Relaxed crystal structures

MgFe2RuO6 (R3), relaxed in r2SCAN:
{"group": "R3", "cell": {"a": 5.073, "c": 13.735}, "sites": [["Mg", "3a", 0, 0, 0.36], ["Ru", "3a", 0, 0, 0.156], ["Fe", "3a", 0, 0, 0.6484], ["Fe", "3a", 0, 0, 0.8573], ["O", "9b", 0.3081, -0.0072, 0.2503], ["O", "9b", 0.6888, 0.9806, 0.7525]]}

MgNiFeRuO6 (R3), relaxed in r2SCAN:
{"group": "R3", "cell": {"a": 5.043, "c": 13.748}, "sites": [["Mg", "3a", 0, 0, 0.362], ["Ru", "3a", 0, 0, 0.1578], ["Fe", "3a", 0, 0, 0.6475], ["Ni", "3a", 0, 0, 0.8546], ["O", "9b", 0.2983, -0.0122, 0.2529], ["O", "9b", 0.6792, 0.9754, 0.7549]]}

Mg3MnRu3Sb3O20 (Cmm2), relaxed in r2SCAN:
{"group": "Cmm2", "cell": {"a": 6.568, "b": 6.461, "c": 15.15}, "sites": [["Mn", "2a", 0, 0, 0.0008], ["Ru", "2b", 0, 0.5, 0.0935], ["Mg", "2a", 0, 0, 0.1929], ["Ru", "2b", 0, 0.5, 0.296], ["Sb", "2a", 0, 0, 0.3952], ["Mg", "2b", 0, 0.5, 0.4975], ["Sb", "2a", 0, 0, 0.6011], ["Sb", "2b", 0, 0.5, 0.7029], ["Mg", "2a", 0, 0, 0.8075], ["Ru", "2b", 0, 0.5, 0.9062], ["O", "4d", 0.2904, 0, 0.0008], ["O", "4e", 0, 0.2006, 0.0901], ["O", "4d", 0.3203, 0, 0.1949], ["O", "4e", 0, 0.1989, 0.2966], ["O", "4d", 0.3023, 0, 0.3919], ["O", "4e", 0, 0.1919, 0.4984], ["O", "4d", 0.3017, 0, 0.6041], ["O", "4e", 0, 0.1962, 0.701], ["O", "4d", 0.3114, 0, 0.807], ["O", "4e", 0, 0.2045, 0.9113]]}

Mg3NiU2Ru3SbO20 (Cmm2), relaxed in r2SCAN:
{"group": "Cmm2", "cell": {"a": 6.522, "b": 6.557, "c": 15.899}, "sites": [["Ni", "2a", 0, 0, 0.0024], ["Ru", "2b", 0, 0.5, 0.0959], ["Ru", "2a", 0, 0, 0.1842], ["Mg", "2b", 0, 0.5, 0.2858], ["U", "2a", 0, 0, 0.3869], ["Mg", "2b", 0, 0.5, 0.4975], ["U", "2a", 0, 0, 0.6066], ["Mg", "2b", 0, 0.5, 0.7134], ["Sb", "2a", 0, 0, 0.8143], ["Ru", "2b", 0, 0.5, 0.9089], ["O", "4d", 0.3053, 0, 0.0016], ["O", "4e", 0, 0.2023, 0.0961], ["O", "4d", 0.298, 0, 0.184], ["O", "4e", 0, 0.1928, 0.278], ["O", "4d", 0.299, 0, 0.3895], ["O", "4e", 0, 0.1931, 0.4968], ["O", "4d", 0.2982, 0, 0.6053], ["O", "4e", 0, 0.1935, 0.7182], ["O", "4d", 0.3027, 0, 0.8159], ["O", "4e", 0, 0.2003, 0.9083]]}

Mg3CoU2Ru3SbO20 (Cmm2), relaxed in r2SCAN:
{"group": "Cmm2", "cell": {"a": 6.481, "b": 6.534, "c": 15.849}, "sites": [["Co", "2a", 0, 0, 0.0021], ["Ru", "2b", 0, 0.5, 0.0916], ["Ru", "2a", 0, 0, 0.1826], ["Mg", "2b", 0, 0.5, 0.2837], ["U", "2a", 0, 0, 0.3863], ["Mg", "2b", 0, 0.5, 0.4976], ["U", "2a", 0, 0, 0.6072], ["Mg", "2b", 0, 0.5, 0.7155], ["Sb", "2a", 0, 0, 0.8157], ["Ru", "2b", 0, 0.5, 0.9132], ["O", "4d", 0.2891, 0, 0.002], ["O", "4e", 0, 0.1961, 0.0906], ["O", "4d", 0.3004, 0, 0.183], ["O", "4e", 0, 0.1922, 0.2764], ["O", "4d", 0.2999, 0, 0.3889], ["O", "4e", 0, 0.1932, 0.4968], ["O", "4d", 0.299, 0, 0.606], ["O", "4e", 0, 0.1938, 0.7195], ["O", "4d", 0.3039, 0, 0.8178], ["O", "4e", 0, 0.1956, 0.9133]]}

Mg3FeRu3Sb2TeO20 (Cmm2), relaxed in r2SCAN:
{"group": "Cmm2", "cell": {"a": 6.599, "b": 6.479, "c": 15.19}, "sites": [["Fe", "2a", 0, 0, 0.0012], ["Ru", "2b", 0, 0.5, 0.0953], ["Mg", "2a", 0, 0, 0.1941], ["Ru", "2b", 0, 0.5, 0.2968], ["Sb", "2a", 0, 0, 0.3951], ["Mg", "2b", 0, 0.5, 0.4963], ["Sb", "2a", 0, 0, 0.6006], ["Te", "2b", 0, 0.5, 0.7046], ["Mg", "2a", 0, 0, 0.8079], ["Ru", "2b", 0, 0.5, 0.9077], ["O", "4d", 0.2991, 0, 0.0012], ["O", "4e", 0, 0.2059, 0.0942], ["O", "4d", 0.3196, 0, 0.1988], ["O", "4e", 0, 0.199, 0.2987], ["O", "4d", 0.3003, 0, 0.3952], ["O", "4e", 0, 0.1918, 0.5014], ["O", "4d", 0.3062, 0, 0.6077], ["O", "4e", 0, 0.1996, 0.6993], ["O", "4d", 0.3105, 0, 0.7991], ["O", "4e", 0, 0.2086, 0.905]]}

CuMgFeRuO6 (P1), relaxed in r2SCAN:
{"group": "P1", "cell": {"a": 5.342, "b": 5.552, "c": 5.484, "alpha": 53.98, "beta": 56.2, "gamma": 56.29}, "sites": [["Mg", "1a", 0.362, 0.362, 0.362], ["Ru", "1a", 0.166, 0.1479, 0.158], ["Cu", "1a", 0.665, 0.6415, 0.6476], ["Fe", "1a", 0.8647, 0.85, 0.8625], ["O", "1a", 0.9771, 0.2221, 0.5466], ["O", "1a", 0.5738, 0.927, 0.2513], ["O", "1a", 0.2669, 0.5441, 0.9473], ["O", "1a", 0.4397, 0.065, 0.7813], ["O", "1a", 0.0549, 0.7682, 0.4403], ["O", "1a", 0.7842, 0.4327, 0.046]]}

Mg2FeRuO6 (R3), relaxed in r2SCAN:
{"group": "R3", "cell": {"a": 5.096, "c": 13.809}, "sites": [["Mg", "3a", 0, 0, 0.362], ["Ru", "3a", 0, 0, 0.1575], ["Mg", "3a", 0, 0, 0.6498], ["Fe", "3a", 0, 0, 0.8585], ["O", "9b", 0.3038, 0.0059, 0.25], ["O", "9b", 0.6792, 0.9754, 0.756]]}

Mg2Fe2SnRu2O12 (C2/m), relaxed in r2SCAN:
{"group": "C2/m", "cell": {"a": 5.144, "b": 8.965, "c": 9.027, "beta": 99.99}, "sites": [["Ru", "4g", 0, 0.334, 0], ["Fe", "4i", 0.0584, 0, 0.2395], ["Sn", "2d", 0, 0.5, 0.5], ["Mg", "4h", 0, 0.1765, 0.5], ["O", "4i", 0.3808, 0, 0.1136], ["O", "8j", 0.8621, 0.1731, 0.114], ["O", "4i", 0.814, 0, 0.3708], ["O", "8j", 0.2785, 0.1539, 0.3737]]}

MgNiFeRuO6 (R3), relaxed in HSE06:
{"group": "R3", "cell": {"a": 5.061, "c": 13.796}, "sites": [["Mg", "3a", 0, 0, 0.362], ["Ru", "3a", 0, 0, 0.1584], ["Ni", "3a", 0, 0, 0.6537], ["Fe", "3a", 0, 0, 0.8609], ["O", "9b", 0.301, 0.001, 0.2514], ["O", "9b", 0.6774, 0.9742, 0.7572]]}
